Relaxed surfaces of Hf2CScN2 (Pmma)

Miller indices refer to the conventional cell with roughly a = 4.6 Å, b = 4.6 Å, c = 13.7 Å. A slab's termination, or an adsorbate's site, needn't be the most stable one. Unless it was free, the lattice is the bulk crystal's, which may come from another functional.

A (001) slab (4 C, 8 Hf, 8 N and 4 Sc atoms), relaxed in RPBE:
24
Lattice="4.6016 0 0 0 4.6012 0 0 0 26.6267" pbc="T T F"
Sc 1.15 0 7.595
N 3.451 0 7.614
N 1.15 2.301 7.558
Sc 3.451 2.301 7.602
C 1.15 0 9.826
Hf 3.451 0 9.812
Hf 1.15 2.301 9.838
N 3.451 2.301 9.8
Hf 1.15 0 12.147
N 3.451 0 12.14
C 1.15 2.301 12.143
Hf 3.451 2.301 12.183
Hf 1.15 2.301 14.443
N 1.15 0 14.486
Hf 3.451 0 14.48
C 3.451 2.301 14.483
Hf 1.15 0 16.814
C 3.451 0 16.801
N 1.15 2.301 16.827
Hf 3.451 2.301 16.789
N 1.15 0 19.012
Sc 3.451 0 19.032
Sc 1.15 2.301 19.025
N 3.451 2.301 19.069

A (001) slab with H added as an adsorbate (8 C, 1 H, 16 Hf, 16 N and 8 Sc atoms), relaxed in RPBE with the first 24 atoms held:
49
Lattice="4.6016 4.6012 0 -4.6016 4.6012 0 0 0 26.6267" pbc="T T F"
N 1.15 2.301 6.308
Sc -3.451 4.601 6.345
Sc 1.15 4.601 6.345
N 1.15 6.902 6.308
Sc -1.15 2.301 6.352
N -1.15 4.601 6.364
N 3.451 4.601 6.364
Sc -1.15 6.902 6.352
N -1.15 2.301 8.55
N -1.15 6.902 8.55
Hf 1.15 2.301 8.588
C -3.451 4.601 8.576
Hf -1.15 4.601 8.562
C 1.15 4.601 8.576
Hf 3.451 4.601 8.562
Hf 1.15 6.902 8.588
Hf -1.15 2.301 10.933
C 1.15 2.301 10.893
Hf -3.451 4.601 10.897
N -1.15 4.601 10.89
Hf 1.15 4.601 10.897
N 3.451 4.601 10.89
Hf -1.15 6.902 10.933
C 1.15 6.902 10.893
C -1.15 2.301 13.215
Hf 1.145 2.301 13.195
N -3.451 4.601 13.234
Hf -1.15 4.596 13.235
N 1.15 4.601 13.234
Hf 3.451 4.606 13.235
C -1.15 6.902 13.235
Hf 1.155 6.902 13.195
Hf -1.15 2.301 15.501
Hf -1.15 6.902 15.482
N 1.158 2.301 15.575
Hf -3.451 4.601 15.555
C -1.15 4.61 15.562
Hf 1.15 4.601 15.555
C 3.451 4.593 15.562
N 1.143 6.902 15.575
Sc 1.076 2.3 17.747
Sc 1.224 6.902 17.747
N -1.15 2.301 17.839
Sc -1.15 4.546 17.762
N -3.452 4.601 17.786
N 1.151 4.601 17.786
Sc 3.451 4.656 17.76
N -1.15 6.903 18
H -1.15 6.905 19.039
